Relaxed structures from a DFT study of an adlayer of CH3O on Si-terminated C54-TiSi2(111)

They can include metastable forms and reference structures, such as a clean host or a free molecule. Learned potentials proposed many of the starting structures, and made any amorphous part.

A slab (C10H30O10Si48Ti24), relaxed in rev-vdW-DF2 with the first 30 atoms held:
122
Lattice="11.8869 0 0 -3.2621 11.4608 0 0 0 25" pbc="T T F"
Si 0.07 2.651 6
Si 6.014 2.651 6
Si 2.945 6.471 6
Si 8.889 6.471 6
Si -0.123 10.292 6
Si 5.82 10.292 6
Si 3.042 1.896 6.934
Si 8.986 1.896 6.934
Si -0.026 5.716 6.934
Si 5.917 5.716 6.934
Si 2.849 9.536 6.934
Si 8.792 9.536 6.934
Ti 5.072 0.384 7.256
Ti 11.016 0.384 7.256
Ti 2.004 4.204 7.256
Ti 7.947 4.204 7.256
Ti -1.065 8.024 7.256
Ti 4.879 8.024 7.256
Ti -0.968 3.448 8.19
Ti 4.975 3.448 8.19
Ti 1.907 7.269 8.19
Ti 7.85 7.269 8.19
Ti -1.162 11.089 8.19
Ti 4.782 11.089 8.19
Si 1.062 1.936 8.512
Si 7.005 1.936 8.512
Si 3.937 5.757 8.512
Si 9.88 5.757 8.512
Si 0.868 9.577 8.512
Si 6.812 9.577 8.512
Si 4.021 1.198 9.437
Si 9.938 1.211 9.431
Si 0.919 5.048 9.417
Si 6.857 5.039 9.439
Si -2.153 8.848 9.436
Si 3.798 8.835 9.446
Si 2.886 3.462 9.685
Si 8.824 3.49 9.683
Si -0.15 7.286 9.712
Si 5.821 7.271 9.711
Si 2.743 11.095 9.739
Si 8.659 11.106 9.707
Si 2.798 6.518 10.534
Si -0.21 10.283 10.542
Si 5.693 10.338 10.559
Si 0.086 2.707 10.719
Si 6.016 2.738 10.725
Si 8.773 6.543 10.665
Ti -1.081 5.021 11.043
Ti 7.705 8.846 11.043
Ti 2.043 1.098 11.116
Ti 7.961 1.138 11.123
Ti 4.842 5.053 11.118
Ti 1.834 8.816 11.158
Si 9.851 2.731 11.847
Ti 10.863 0.359 11.946
Si 3.911 2.737 11.87
Ti -1.192 8.005 11.948
Ti 4.794 8.01 11.85
Ti 4.996 0.378 11.964
Ti 1.886 4.22 11.957
Ti 7.843 4.246 11.98
Si -2.237 10.314 12.071
Si 0.869 6.515 12.193
Si 6.858 6.56 12.231
Si 3.839 10.309 12.209
Si 0.082 10.159 12.893
Si 3.139 6.38 13.026
Si 6.15 10.001 13.079
Si 9.577 5.717 13.273
Si 1.315 1.604 13.513
Si 7.254 1.66 13.548
O -2.077 7.381 13.729
O 5.583 1.248 13.805
O 11.518 1.258 13.786
O 1.454 3.323 13.808
O 7.285 3.383 13.855
H 8.642 8.989 14.321
O 9.976 4.955 14.725
O 3.193 6.371 14.732
O 6.389 9.684 14.733
H 4.141 2.406 14.758
H 5.091 5.506 14.818
C 9.123 8.107 14.76
H 10.139 2.345 14.904
O 1.901 1.13 15.014
O 7.859 1.199 15.037
C 10.808 1.482 15.024
C 4.815 1.564 14.975
H 1.455 4.989 15.038
H 6.124 7.639 15.038
C 1.106 3.95 15.065
H 7.319 5.054 15.055
H 10.221 0.585 15.249
H 4.215 0.687 15.24
H 0.02 3.923 15.17
C 7.222 3.967 15.172
H 8.35 7.471 15.213
H 4.658 8.622 15.277
H 3.62 10.813 15.28
H -2.582 10.914 15.343
C 4.184 5.632 15.431
C 5.754 8.609 15.415
H -2.032 8.413 15.523
H 6.258 3.734 15.639
H -0.829 10.663 15.581
H 3.805 4.628 15.699
C -1.654 11.389 15.702
C 7.467 0.101 15.845
H -0.357 1.676 15.828
H 5.488 1.825 15.801
H 8.04 3.578 15.791
H 1.592 3.399 15.883
H -0.885 6.328 15.931
C 10.256 5.519 15.999
H 5.104 11.072 16.239
H 4.446 6.166 16.359
H 9.342 5.912 16.475
H 5.986 8.691 16.49
H -1.228 4.727 16.649
H 6.854 0.455 16.693
H 1.493 0.155 16.776

A slab (C10H30O10Si48Ti24), relaxed in rev-vdW-DF2 with the first 30 atoms held:
122
Lattice="11.8869 0 0 -3.2621 11.4608 0 0 0 25" pbc="T T F"
Si 0.07 2.651 6
Si 6.014 2.651 6
Si 2.945 6.471 6
Si 8.889 6.471 6
Si -0.123 10.292 6
Si 5.82 10.292 6
Si 3.042 1.896 6.934
Si 8.986 1.896 6.934
Si -0.026 5.716 6.934
Si 5.917 5.716 6.934
Si 2.849 9.536 6.934
Si 8.792 9.536 6.934
Ti 5.072 0.384 7.256
Ti 11.016 0.384 7.256
Ti 2.004 4.204 7.256
Ti 7.947 4.204 7.256
Ti -1.065 8.024 7.256
Ti 4.879 8.024 7.256
Ti -0.968 3.448 8.19
Ti 4.975 3.448 8.19
Ti 1.907 7.269 8.19
Ti 7.85 7.269 8.19
Ti -1.162 11.089 8.19
Ti 4.782 11.089 8.19
Si 1.062 1.936 8.512
Si 7.005 1.936 8.512
Si 3.937 5.757 8.512
Si 9.88 5.757 8.512
Si 0.868 9.577 8.512
Si 6.812 9.577 8.512
Si 4.02 1.198 9.437
Si 9.939 1.211 9.431
Si 0.918 5.048 9.418
Si 6.855 5.04 9.439
Si -2.153 8.848 9.436
Si 3.798 8.835 9.446
Si 2.887 3.462 9.687
Si 8.823 3.49 9.681
Si -0.15 7.286 9.712
Si 5.821 7.273 9.711
Si 2.743 11.095 9.739
Si 8.659 11.107 9.707
Si 2.799 6.518 10.534
Si -0.211 10.284 10.542
Si 5.693 10.339 10.559
Si 0.086 2.709 10.72
Si 6.012 2.736 10.722
Si 8.771 6.543 10.664
Ti -1.084 5.021 11.044
Ti 7.705 8.847 11.043
Ti 2.043 1.099 11.118
Ti 7.96 1.138 11.123
Ti 4.843 5.055 11.122
Ti 1.834 8.816 11.16
Si 9.848 2.732 11.844
Ti 10.864 0.362 11.945
Si 3.91 2.739 11.876
Ti -1.194 8.006 11.948
Ti 4.794 8.011 11.851
Ti 4.995 0.378 11.964
Ti 1.887 4.224 11.956
Ti 7.837 4.246 11.974
Si -2.238 10.315 12.073
Si 0.864 6.515 12.188
Si 6.86 6.562 12.235
Si 3.84 10.31 12.21
Si 0.08 10.159 12.894
Si 3.13 6.393 13.03
Si 6.151 10.003 13.078
Si 9.564 5.718 13.272
Si 1.313 1.611 13.514
Si 7.25 1.663 13.546
O -2.074 7.378 13.732
O 5.581 1.244 13.807
O 11.516 1.265 13.784
O 1.449 3.33 13.806
O 7.273 3.387 13.842
H 8.65 8.988 14.329
O 9.93 4.946 14.727
O 3.145 6.416 14.736
O 6.398 9.698 14.733
H 4.132 2.387 14.77
C 9.135 8.108 14.767
H 10.13 2.348 14.901
H 5.072 5.643 14.933
O 1.896 1.14 15.018
O 7.858 1.215 15.039
C 4.814 1.549 14.981
C 10.804 1.489 15.022
H 1.441 5 15.032
H 7.287 5.066 15.029
H -0.01 3.952 15.132
C 1.079 3.965 15.053
C 7.157 3.983 15.148
H 6.144 7.658 15.073
H 10.223 0.589 15.249
H 4.222 0.666 15.243
H 8.365 7.473 15.228
H 4.668 8.634 15.272
H 3.63 10.826 15.296
H -2.587 10.925 15.346
C 5.762 8.632 15.426
C 4.122 5.711 15.486
H -2.014 8.415 15.522
H 6.163 3.778 15.564
H -0.834 10.671 15.58
H 3.778 4.684 15.71
C -1.658 11.398 15.704
H -0.361 1.689 15.825
H 5.487 1.811 15.806
H 7.932 3.577 15.812
C 7.478 0.118 15.852
H 1.539 3.41 15.884
C 10.202 5.489 16.011
H -0.936 6.297 15.962
H 5.122 11.094 16.24
H 4.294 6.239 16.438
H 9.286 5.878 16.486
H 5.977 8.735 16.503
H 6.872 0.471 16.705
H -1.289 4.685 16.651
H 1.491 0.162 16.779

A slab (C10H30O10Si48Ti24), relaxed in rev-vdW-DF2 with the first 30 atoms held:
122
Lattice="11.8869 0 0 -3.2621 11.4608 0 0 0 25" pbc="T T F"
Si 0.07 2.651 6
Si 6.014 2.651 6
Si 2.945 6.471 6
Si 8.889 6.471 6
Si -0.123 10.292 6
Si 5.82 10.292 6
Si 3.042 1.896 6.934
Si 8.986 1.896 6.934
Si -0.026 5.716 6.934
Si 5.917 5.716 6.934
Si 2.849 9.536 6.934
Si 8.792 9.536 6.934
Ti 5.072 0.384 7.256
Ti 11.016 0.384 7.256
Ti 2.004 4.204 7.256
Ti 7.947 4.204 7.256
Ti -1.065 8.024 7.256
Ti 4.879 8.024 7.256
Ti -0.968 3.448 8.19
Ti 4.975 3.448 8.19
Ti 1.907 7.269 8.19
Ti 7.85 7.269 8.19
Ti -1.162 11.089 8.19
Ti 4.782 11.089 8.19
Si 1.062 1.936 8.512
Si 7.005 1.936 8.512
Si 3.937 5.757 8.512
Si 9.88 5.757 8.512
Si 0.868 9.577 8.512
Si 6.812 9.577 8.512
Si 4.012 1.177 9.434
Si 9.94 1.208 9.426
Si 6.87 5.046 9.448
Si 0.912 5.058 9.409
Si -2.155 8.842 9.428
Si 3.78 8.849 9.428
Si 2.854 3.466 9.637
Si 8.826 3.482 9.677
Si -0.154 7.29 9.717
Si 5.774 7.284 9.727
Si 8.659 11.098 9.692
Si 2.747 11.109 9.755
Si 2.812 6.516 10.494
Si -0.217 10.277 10.543
Si 5.681 10.315 10.545
Si 0.08 2.705 10.695
Si 6.065 2.732 10.734
Si 8.79 6.542 10.667
Ti -1.081 5.002 11.005
Ti 4.843 5.003 11.03
Ti 7.704 8.848 11.043
Ti 2.022 1.091 11.09
Ti 7.981 1.115 11.136
Ti 1.825 8.805 11.16
Si 3.903 2.711 11.742
Si 9.859 2.725 11.829
Ti 10.911 0.406 11.914
Ti 1.876 4.202 11.931
Ti -1.215 8.019 11.94
Ti 4.988 0.372 11.982
Ti 7.885 4.246 11.984
Ti 4.815 8.022 11.974
Si -2.253 10.316 12.078
Si 0.733 6.475 12.19
Si 3.805 10.312 12.226
Si 6.813 6.504 12.278
Si 3.035 6.419 12.816
Si 0.071 10.153 12.895
Si 6.141 10.113 13.039
Si 9.642 5.68 13.265
Si 1.323 1.597 13.493
Si 7.259 1.606 13.539
O 6.048 7.2 13.743
O 9.777 7.359 13.71
O -0.358 1.275 13.773
O 5.555 1.339 13.803
O 1.478 3.316 13.808
O 7.381 3.313 13.924
H 4.642 3.15 14.302
H 5.308 5.352 14.404
H 8.513 8.873 14.361
C 4.774 2.133 14.714
O 10.285 4.959 14.653
O 6.62 10.069 14.658
H 3.803 1.648 14.848
H 10.461 2.731 14.811
C 5.546 6.362 14.785
C 9.084 8.03 14.771
O 7.846 0.919 14.955
O 1.899 1.1 14.997
C 10.827 1.704 14.96
H 1.189 4.967 15.004
H 9.996 1.014 15.129
C 1.628 3.964 15.083
H 7.877 4.833 15.218
H 4.63 6.812 15.197
C 7.576 3.783 15.268
H 2.698 4.054 15.328
H 8.39 7.33 15.261
H -2.642 10.925 15.307
H -2.064 8.394 15.502
H -0.892 10.611 15.538
H 6.301 6.279 15.584
H 4.959 9.222 15.613
H 5.278 2.2 15.686
C -1.695 11.358 15.672
H -0.367 1.68 15.816
H 8.366 3.201 15.763
H 6.641 3.704 15.843
H -0.609 6.433 15.761
C 6.03 9.437 15.776
H 2.956 11.385 15.822
H 1.127 3.38 15.865
C -1.262 5.553 15.894
H 6.548 8.491 15.996
C 7.116 0.504 16.098
H -0.728 4.806 16.501
H 9.725 5.865 16.454
H 1.465 0.118 16.749
H 6.806 1.364 16.719
H 6.137 10.096 16.653
H 4.504 11.332 16.714

A slab (C11H33O11Si48Ti24), relaxed in rev-vdW-DF2 with the first 30 atoms held:
127
Lattice="11.8869 0 0 -3.2621 11.4608 0 0 0 25" pbc="T T F"
Si 0.07 2.651 6
Si 6.014 2.651 6
Si 2.945 6.471 6
Si 8.889 6.471 6
Si -0.123 10.292 6
Si 5.82 10.292 6
Si 3.042 1.896 6.934
Si 8.986 1.896 6.934
Si -0.026 5.716 6.934
Si 5.917 5.716 6.934
Si 2.849 9.536 6.934
Si 8.792 9.536 6.934
Ti 5.072 0.384 7.256
Ti 11.016 0.384 7.256
Ti 2.004 4.204 7.256
Ti 7.947 4.204 7.256
Ti -1.065 8.024 7.256
Ti 4.879 8.024 7.256
Ti -0.968 3.448 8.19
Ti 4.975 3.448 8.19
Ti 1.907 7.269 8.19
Ti 7.85 7.269 8.19
Ti -1.162 11.089 8.19
Ti 4.782 11.089 8.19
Si 1.062 1.936 8.512
Si 7.005 1.936 8.512
Si 3.937 5.757 8.512
Si 9.88 5.757 8.512
Si 0.868 9.577 8.512
Si 6.812 9.577 8.512
Si 4.01 1.197 9.433
Si 9.941 1.203 9.434
Si 0.922 5.046 9.421
Si 6.854 5.037 9.437
Si -2.151 8.845 9.432
Si 3.805 8.835 9.453
Si 2.894 3.461 9.689
Si 8.823 3.488 9.678
Si -0.146 7.284 9.709
Si 5.827 7.273 9.716
Si 2.737 11.092 9.734
Si 8.684 11.107 9.725
Si 2.8 6.528 10.537
Si -0.223 10.304 10.565
Si 5.709 10.337 10.563
Si 0.084 2.716 10.717
Si 6.002 2.73 10.72
Si 8.768 6.54 10.658
Ti 2.037 1.118 11.102
Ti 7.952 1.132 11.117
Ti -1.087 5.014 11.052
Ti 4.841 5.05 11.117
Ti 7.73 8.855 11.057
Ti 1.823 8.833 11.182
Si 9.841 2.715 11.834
Si 3.91 2.726 11.893
Ti 1.899 4.23 11.949
Ti -1.201 7.992 11.933
Ti 4.803 8.01 11.855
Ti 4.959 0.334 11.959
Ti 10.892 0.348 11.95
Ti 7.826 4.232 11.97
Si 0.881 6.519 12.187
Si 6.867 6.561 12.238
Si -2.109 10.336 12.159
Si 3.852 10.31 12.202
Si 3.176 6.351 13.028
Si 0.172 9.984 13.08
Si 6.168 9.991 13.084
Si 9.526 5.727 13.276
Si 1.304 1.62 13.525
Si 7.218 1.633 13.543
O -2.059 7.379 13.727
O 5.56 1.156 13.817
O 11.504 1.279 13.773
O 1.432 3.348 13.792
O 7.21 3.362 13.813
H 8.65 8.979 14.335
O 9.856 4.951 14.737
O 3.249 6.413 14.732
O 0.307 9.668 14.743
O 6.421 9.68 14.736
H 4.1 2.264 14.805
H 10.053 2.401 14.759
C 9.199 8.14 14.778
H 2.289 8.967 14.761
O 1.874 1.158 15.029
O 7.831 1.233 15.048
C 4.793 1.435 15.003
C 10.745 1.573 14.966
C 1.029 4.007 15.013
H 4.103 4.525 15.034
H 1.412 5.034 14.991
H 7.09 5.064 14.96
H 6.179 7.631 15.041
H -0.062 4.024 15.05
C 7.062 3.977 15.108
H 10.184 0.675 15.242
H 4.215 0.54 15.259
H 8.492 7.502 15.325
H 1.065 7.82 15.346
H 4.715 8.602 15.328
C 1.345 8.887 15.327
H 3.705 10.795 15.298
H -1.9 8.515 15.445
C 5.814 8.599 15.433
H -2.683 11.01 15.431
H 6.098 3.694 15.547
C 3.972 5.499 15.54
H 5.47 1.7 15.825
H -0.459 1.856 15.776
H 7.879 3.657 15.766
H 4.969 5.9 15.784
C 1.409 0.119 15.881
C 7.52 0.11 15.856
H 1.449 3.458 15.87
C 10.12 5.462 16.036
H -1.046 6.297 16.01
H -1.029 10.884 16.089
H 5.191 11.126 16.229
H 1.511 9.237 16.36
H 3.419 5.336 16.48
H 9.194 5.806 16.527
H 6.076 8.679 16.501
H 10.546 4.651 16.648
H 6.906 0.424 16.718
H 1.052 0.561 16.829

A slab (C11H33O11Si48Ti24), relaxed in rev-vdW-DF2 with the first 30 atoms held:
127
Lattice="11.8869 0 0 -3.2621 11.4608 0 0 0 25" pbc="T T F"
Si 0.07 2.651 6
Si 6.014 2.651 6
Si 2.945 6.471 6
Si 8.889 6.471 6
Si -0.123 10.292 6
Si 5.82 10.292 6
Si 3.042 1.896 6.934
Si 8.986 1.896 6.934
Si -0.026 5.716 6.934
Si 5.917 5.716 6.934
Si 2.849 9.536 6.934
Si 8.792 9.536 6.934
Ti 5.072 0.384 7.256
Ti 11.016 0.384 7.256
Ti 2.004 4.204 7.256
Ti 7.947 4.204 7.256
Ti -1.065 8.024 7.256
Ti 4.879 8.024 7.256
Ti -0.968 3.448 8.19
Ti 4.975 3.448 8.19
Ti 1.907 7.269 8.19
Ti 7.85 7.269 8.19
Ti -1.162 11.089 8.19
Ti 4.782 11.089 8.19
Si 1.062 1.936 8.512
Si 7.005 1.936 8.512
Si 3.937 5.757 8.512
Si 9.88 5.757 8.512
Si 0.868 9.577 8.512
Si 6.812 9.577 8.512
Si 4.012 1.19 9.429
Si 9.952 1.215 9.445
Si 0.913 5.046 9.422
Si 6.868 5.036 9.437
Si -2.15 8.841 9.439
Si 3.807 8.837 9.448
Si 2.884 3.462 9.681
Si 8.843 3.473 9.692
Si -0.14 7.287 9.723
Si 5.817 7.271 9.713
Si 2.741 11.103 9.745
Si 8.68 11.097 9.715
Si 2.801 6.529 10.553
Si 8.759 6.543 10.646
Si -0.209 10.305 10.571
Si 5.698 10.341 10.551
Si 0.061 2.725 10.71
Si 6.001 2.719 10.717
Ti 2.028 1.117 11.052
Ti 7.963 1.138 11.141
Ti -1.093 5.028 11.074
Ti 4.844 5.035 11.081
Ti 7.722 8.871 11.075
Ti 1.829 8.834 11.159
Ti 10.954 0.389 11.946
Si 3.901 2.71 11.873
Si 9.836 2.732 11.908
Ti 7.812 4.242 11.938
Ti -1.216 7.962 11.948
Ti 4.792 8.012 11.862
Ti 4.937 0.309 11.988
Ti 1.894 4.229 11.954
Si -2.077 10.332 12.147
Si 0.908 6.529 12.216
Si 6.85 6.568 12.216
Si 3.828 10.32 12.216
Si 6.122 10.051 13.05
Si 3.231 6.319 13.059
Si 0.176 9.914 13.097
Si 9.443 5.73 13.301
Si 1.412 1.6 13.49
Si 7.165 1.724 13.515
O 9.731 7.39 13.728
O -0.243 1.153 13.804
O 1.407 3.326 13.774
O 7.035 3.445 13.755
O 5.525 1.211 13.87
H 5.154 4.227 14.207
H 8.654 9.072 14.292
H 10.293 2.469 14.688
C 6.15 4.114 14.666
O 3.312 6.052 14.739
C 9.044 8.152 14.742
O 0.205 9.388 14.717
O 6.442 9.998 14.714
O 9.711 4.975 14.789
H 2.276 9.058 14.836
O 2.111 1.147 14.941
O 7.915 1.25 14.937
C 10.862 1.561 14.939
H 6.572 5.109 14.87
C 1.053 3.951 15.031
H -0.023 4.149 15.023
H 4.218 0.184 15.088
H 1.622 4.881 15.126
H 5.088 7.106 15.081
H 8.196 7.569 15.135
H 10.18 0.739 15.169
C 5.113 0.797 15.192
H 1.241 7.694 15.335
C 1.331 8.794 15.348
H 4.49 9.685 15.406
H -2.125 8.399 15.536
H -2.458 11.067 15.522
H 6.061 3.551 15.605
C 4.231 6.667 15.626
H 5.923 0.225 15.668
H 4.863 1.685 15.795
H -0.367 1.766 15.793
C 5.519 9.83 15.777
C 1.649 0.206 15.901
H 8.359 3.046 15.915
H 1.327 3.272 15.852
H -1.043 6.309 15.948
C 10.068 5.531 16.049
C 8.073 2.004 16.129
H 3.733 7.468 16.198
H -0.798 10.975 16.158
H 4.606 5.913 16.339
H 5.811 8.953 16.379
H 1.381 9.143 16.394
H 5.53 10.721 16.425
H 9.19 5.967 16.554
H 8.871 1.541 16.733
H 7.151 1.997 16.737
H 10.463 4.721 16.684
H 1.324 0.737 16.814

A slab (C11H33O11Si48Ti24), relaxed in rev-vdW-DF2 with the first 30 atoms held:
127
Lattice="11.8869 0 0 -3.2621 11.4608 0 0 0 25" pbc="T T F"
Si 0.07 2.651 6
Si 6.014 2.651 6
Si 2.945 6.471 6
Si 8.889 6.471 6
Si -0.123 10.292 6
Si 5.82 10.292 6
Si 3.042 1.896 6.934
Si 8.986 1.896 6.934
Si -0.026 5.716 6.934
Si 5.917 5.716 6.934
Si 2.849 9.536 6.934
Si 8.792 9.536 6.934
Ti 5.072 0.384 7.256
Ti 11.016 0.384 7.256
Ti 2.004 4.204 7.256
Ti 7.947 4.204 7.256
Ti -1.065 8.024 7.256
Ti 4.879 8.024 7.256
Ti -0.968 3.448 8.19
Ti 4.975 3.448 8.19
Ti 1.907 7.269 8.19
Ti 7.85 7.269 8.19
Ti -1.162 11.089 8.19
Ti 4.782 11.089 8.19
Si 1.062 1.936 8.512
Si 7.005 1.936 8.512
Si 3.937 5.757 8.512
Si 9.88 5.757 8.512
Si 0.868 9.577 8.512
Si 6.812 9.577 8.512
Si 4.007 1.188 9.432
Si 9.95 1.199 9.431
Si 0.921 5.05 9.415
Si -2.15 8.842 9.425
Si 3.789 8.854 9.432
Si 6.865 5.04 9.452
Si 2.881 3.45 9.667
Si 8.825 3.473 9.673
Si -0.154 7.286 9.709
Si 5.779 7.287 9.731
Si 2.732 11.107 9.743
Si 8.687 11.1 9.716
Si 2.81 6.52 10.492
Si -0.225 10.303 10.58
Si 5.712 10.323 10.554
Si 0.078 2.715 10.697
Si 6.028 2.719 10.731
Si 8.782 6.536 10.651
Ti -1.087 4.996 11.005
Ti 4.834 5 11.037
Ti 2.023 1.125 11.065
Ti 7.967 1.116 11.106
Ti 7.738 8.86 11.065
Ti 1.819 8.818 11.165
Si 9.849 2.708 11.824
Ti 10.941 0.39 11.93
Si 3.913 2.71 11.852
Ti 1.884 4.21 11.934
Ti -1.24 8.009 11.921
Ti 4.948 0.318 11.986
Ti 7.862 4.231 11.97
Ti 4.824 8.022 11.978
Si 0.725 6.481 12.167
Si 3.829 10.315 12.191
Si -2.101 10.355 12.18
Si 6.814 6.501 12.278
Si 3.01 6.456 12.818
Si 0.187 9.936 13.106
Si 6.153 10.116 13.073
Si 9.607 5.676 13.252
Si 1.332 1.617 13.491
Si 7.266 1.596 13.509
O 6.028 7.183 13.744
O 9.75 7.356 13.682
O -0.358 1.334 13.762
O 1.488 3.339 13.823
O 5.611 1.154 13.858
O 7.258 3.316 13.874
H 5.268 5.331 14.369
H 8.48 8.847 14.374
H 4.609 2.851 14.543
O 10.229 4.957 14.645
H 10.204 2.615 14.719
O 0.332 9.456 14.733
O 6.561 10.052 14.715
C 5.494 6.338 14.764
C 9.105 8.038 14.771
O 8.025 1.005 14.87
C 4.823 1.815 14.863
H 2.393 9.83 14.864
O 1.895 1.075 14.977
H 3.881 1.274 14.982
C 10.854 1.766 14.96
C 1.769 3.976 15.079
H 1.263 4.95 15.086
H 7.72 4.878 15.129
H 4.562 6.783 15.148
C 7.475 3.815 15.204
H 2.855 4.136 15.176
H 10.271 0.922 15.34
H 8.47 7.33 15.324
H -2.764 10.996 15.302
H -2.002 8.449 15.428
C 1.573 9.338 15.416
H 1.836 8.271 15.536
H 6.22 6.255 15.589
H 4.883 9.131 15.567
H -0.287 2.085 15.701
H 8.319 3.292 15.674
H -0.594 6.438 15.679
C 1.365 0.021 15.778
H 5.363 1.833 15.819
H 6.566 3.69 15.811
C 5.946 9.348 15.777
H 1.422 3.348 15.909
C -1.232 5.554 15.858
H -1.116 10.727 15.943
H 6.469 8.397 15.955
C 7.594 0.713 16.181
H 3.579 11.368 16.193
H -0.657 4.808 16.427
H 1.482 9.798 16.416
H 9.794 5.865 16.477
H 1.041 0.436 16.749
H 7.174 1.593 16.698
H 6.011 9.952 16.695
H 8.469 0.382 16.762

A slab (C11H33O11Si48Ti24), relaxed in rev-vdW-DF2 with the first 30 atoms held:
127
Lattice="11.8869 0 0 -3.2621 11.4608 0 0 0 25" pbc="T T F"
Si 0.07 2.651 6
Si 6.014 2.651 6
Si 2.945 6.471 6
Si 8.889 6.471 6
Si -0.123 10.292 6
Si 5.82 10.292 6
Si 3.042 1.896 6.934
Si 8.986 1.896 6.934
Si -0.026 5.716 6.934
Si 5.917 5.716 6.934
Si 2.849 9.536 6.934
Si 8.792 9.536 6.934
Ti 5.072 0.384 7.256
Ti 11.016 0.384 7.256
Ti 2.004 4.204 7.256
Ti 7.947 4.204 7.256
Ti -1.065 8.024 7.256
Ti 4.879 8.024 7.256
Ti -0.968 3.448 8.19
Ti 4.975 3.448 8.19
Ti 1.907 7.269 8.19
Ti 7.85 7.269 8.19
Ti -1.162 11.089 8.19
Ti 4.782 11.089 8.19
Si 1.062 1.936 8.512
Si 7.005 1.936 8.512
Si 3.937 5.757 8.512
Si 9.88 5.757 8.512
Si 0.868 9.577 8.512
Si 6.812 9.577 8.512
Si 4.006 1.186 9.432
Si 9.949 1.199 9.431
Si 0.92 5.051 9.414
Si -2.15 8.842 9.425
Si 3.789 8.853 9.432
Si 6.865 5.041 9.452
Si 2.878 3.451 9.664
Si 8.825 3.474 9.673
Si -0.154 7.287 9.709
Si 5.779 7.286 9.731
Si 2.733 11.107 9.743
Si 8.686 11.099 9.714
Si 2.81 6.52 10.492
Si -0.225 10.302 10.58
Si 5.71 10.322 10.553
Si 0.077 2.715 10.695
Si 6.031 2.72 10.731
Si 8.783 6.536 10.652
Ti -1.086 4.996 11.006
Ti 4.834 5 11.037
Ti 2.021 1.123 11.064
Ti 7.967 1.115 11.109
Ti 7.738 8.86 11.064
Ti 1.819 8.818 11.166
Si 3.912 2.708 11.841
Si 9.849 2.708 11.823
Ti 10.942 0.391 11.928
Ti 1.883 4.209 11.933
Ti -1.238 8.008 11.922
Ti 4.947 0.317 11.986
Ti 7.863 4.232 11.971
Ti 4.824 8.022 11.977
Si 0.727 6.48 12.168
Si 3.828 10.314 12.194
Si -2.102 10.352 12.18
Si 6.816 6.501 12.279
Si 3.016 6.448 12.817
Si 0.186 9.939 13.107
Si 6.153 10.114 13.068
Si 9.609 5.674 13.254
Si 1.329 1.613 13.492
Si 7.261 1.594 13.512
O 6.032 7.187 13.743
O 9.756 7.353 13.685
O -0.361 1.331 13.761
O 1.49 3.335 13.82
O 5.602 1.162 13.855
O 7.262 3.314 13.876
H 5.27 5.338 14.375
H 8.483 8.844 14.373
H 4.586 2.862 14.513
O 10.229 4.951 14.646
H 10.197 2.615 14.71
O 0.327 9.466 14.737
O 6.575 10.057 14.707
C 5.5 6.345 14.768
C 9.11 8.037 14.773
O 8.008 0.999 14.878
C 4.811 1.834 14.851
H 2.402 9.756 14.876
O 1.89 1.072 14.979
H 3.876 1.284 14.983
C 10.845 1.764 14.955
C 1.752 3.978 15.077
H 1.222 4.938 15.084
H 7.731 4.872 15.134
C 7.475 3.812 15.207
H 2.834 4.163 15.178
H 4.573 6.794 15.156
H 10.256 0.922 15.332
H 8.477 7.328 15.328
H -2.771 10.995 15.305
H 1.801 8.163 15.41
H -1.997 8.45 15.428
C 1.57 9.244 15.391
H 6.231 6.26 15.588
H 4.905 9.157 15.595
H -0.301 2.082 15.701
H 8.308 3.279 15.685
H -0.621 6.427 15.712
C 1.358 0.021 15.782
H 5.354 1.875 15.804
H 6.559 3.697 15.808
C 5.975 9.359 15.781
H 1.419 3.339 15.906
C -1.255 5.538 15.872
H 6.489 8.401 15.947
H -1.123 10.728 15.951
C 7.544 0.691 16.176
H 3.498 11.375 16.155
H -0.684 4.79 16.442
H 1.501 9.615 16.428
H 9.759 5.836 16.481
H 7.148 1.575 16.705
H 6.07 9.96 16.698
H 8.394 0.314 16.762
H 1.031 0.439 16.751
